Relaxed point defects in PbAl7Cu24 (Fm-3m)

Each is one defect in a periodic cell, named by the atoms that it adds and removes. Nearby atoms may have rearranged, and its site needn't be the most stable one. Unless it was free, the lattice is the bulk crystal's, which may come from another functional.

Al in place of one Pb atom (Al15Cu48Pb), relaxed in r2SCAN:
64
Lattice="-5.7816 5.7816 -5.7816 5.7816 5.7816 -5.7816 5.7816 -5.7816 -5.7816" pbc="T T T"
Al 5.763 5.763 -14.454
Cu 1.448 1.448 -13.007
Cu 4.334 1.448 -13.007
Cu 1.448 4.334 -13.007
Cu 4.334 4.334 -13.007
Cu 2.891 2.891 -11.598
Al 5.8 2.891 -11.582
Al 2.891 5.8 -11.582
Al 8.672 0.019 -11.545
Al 0.019 8.672 -11.545
Cu 1.377 1.377 -10.187
Cu 4.405 1.377 -10.187
Cu 1.377 4.405 -10.187
Cu 4.405 4.405 -10.187
Cu 1.448 -1.444 -10.115
Cu 4.334 -1.444 -10.115
Cu -1.444 1.448 -10.115
Cu 7.225 1.448 -10.115
Cu -1.444 4.334 -10.115
Cu 7.225 4.334 -10.115
Cu 1.448 7.225 -10.115
Cu 4.334 7.225 -10.115
Cu 2.891 -0.035 -8.672
Al 5.8 -0.019 -8.672
Cu 8.672 0 -8.672
Cu -0.035 2.891 -8.672
Pb 2.891 2.891 -8.672
Cu 5.816 2.891 -8.672
Al -0.019 5.8 -8.672
Cu 2.891 5.816 -8.672
Cu 0 8.672 -8.672
Cu 1.448 -1.444 -7.23
Cu 4.334 -1.444 -7.23
Cu -1.444 1.448 -7.23
Cu 1.377 1.377 -7.158
Cu 4.405 1.377 -7.158
Cu 7.225 1.448 -7.23
Cu -1.444 4.334 -7.23
Cu 7.225 4.334 -7.23
Cu 1.377 4.405 -7.158
Cu 4.405 4.405 -7.158
Cu 1.448 7.225 -7.23
Cu 4.334 7.225 -7.23
Cu 2.891 -2.891 -5.782
Al 5.763 -2.891 -5.8
Cu 0 0 -5.782
Al 2.891 -0.019 -5.763
Cu 5.782 0 -5.782
Cu -2.891 2.891 -5.782
Al -0.019 2.891 -5.763
Al -2.891 5.763 -5.8
Cu 0 5.782 -5.782
Cu 2.891 2.891 -5.747
Cu 1.448 1.448 -4.338
Cu 4.334 1.448 -4.338
Cu 1.448 4.334 -4.338
Cu 4.334 4.334 -4.338
Al 2.891 -2.891 -2.891
Al 0.019 0.019 -2.891
Cu 2.891 0 -2.891
Al -2.891 2.891 -2.891
Cu 0 2.891 -2.891
Al 2.891 2.891 -2.891
Cu 0 0 0

One Pb vacancy (Al14Cu48Pb), relaxed in r2SCAN:
63
Lattice="-5.7816 5.7816 -5.7816 5.7816 5.7816 -5.7816 5.7816 -5.7816 -5.7816" pbc="T T T"
Cu 5.73 3.029 -14.454
Al 5.773 5.762 -14.454
Cu 1.527 4.255 -13.073
Cu 4.265 4.414 -12.977
Cu 1.469 7.262 -13.008
Cu 1.459 10.065 -12.99
Cu 4.322 7.157 -12.912
Cu 2.982 2.8 -11.653
Al 5.753 2.838 -11.64
Al 0.036 3.006 -11.465
Al 2.776 5.745 -11.465
Al -0.028 8.619 -11.487
Cu 5.788 -0.006 -11.396
Cu 1.431 1.339 -10.201
Cu 10.104 1.375 -10.214
Cu 4.443 4.351 -10.201
Cu 10.047 -1.368 -10.15
Cu 4.352 1.43 -10.076
Cu 7.251 1.481 -10.119
Cu 7.241 4.284 -10.137
Cu -1.436 4.416 -10.013
Cu 1.366 7.217 -10.013
Cu 1.044 4.737 -9.886
Cu -1.213 6.994 -9.95
Cu 5.726 -2.877 -8.672
Cu 2.887 -0.058 -8.672
Al 5.819 -0.038 -8.672
Cu 8.658 0.056 -8.672
Cu -0.094 2.756 -8.672
Al -2.826 2.857 -8.672
Cu 5.84 2.895 -8.672
Pb 2.73 3.051 -8.672
Cu 3.026 5.875 -8.672
Al -2.756 8.538 -8.672
Al 2.925 8.608 -8.672
Cu 1.044 4.737 -7.459
Cu -1.213 6.994 -7.395
Cu 4.352 1.43 -7.269
Cu -1.436 4.416 -7.332
Cu 1.366 7.217 -7.332
Cu 7.149 -4.265 -7.195
Cu 1.498 -1.459 -7.208
Cu 4.301 -1.469 -7.226
Cu 4.407 -4.322 -7.13
Cu 1.431 1.339 -7.144
Cu 4.443 4.351 -7.144
Cu 5.788 -0.006 -5.949
Al 0.036 3.006 -5.88
Al 2.776 5.745 -5.88
Al -2.838 5.81 -5.858
Cu 2.901 -2.901 -5.782
Cu 0.054 -0.054 -5.782
Cu -2.88 2.88 -5.782
Cu -5.728 5.728 -5.782
Al 2.944 0.028 -5.705
Cu 2.982 2.8 -5.692
Cu -1.375 1.459 -4.433
Cu 1.368 1.516 -4.368
Cu -4.284 4.323 -4.355
Cu -1.481 4.312 -4.337
Cu 1.527 4.255 -4.272
Al 0.02 0.008 -2.891
Cu 2.753 0.051 -2.891
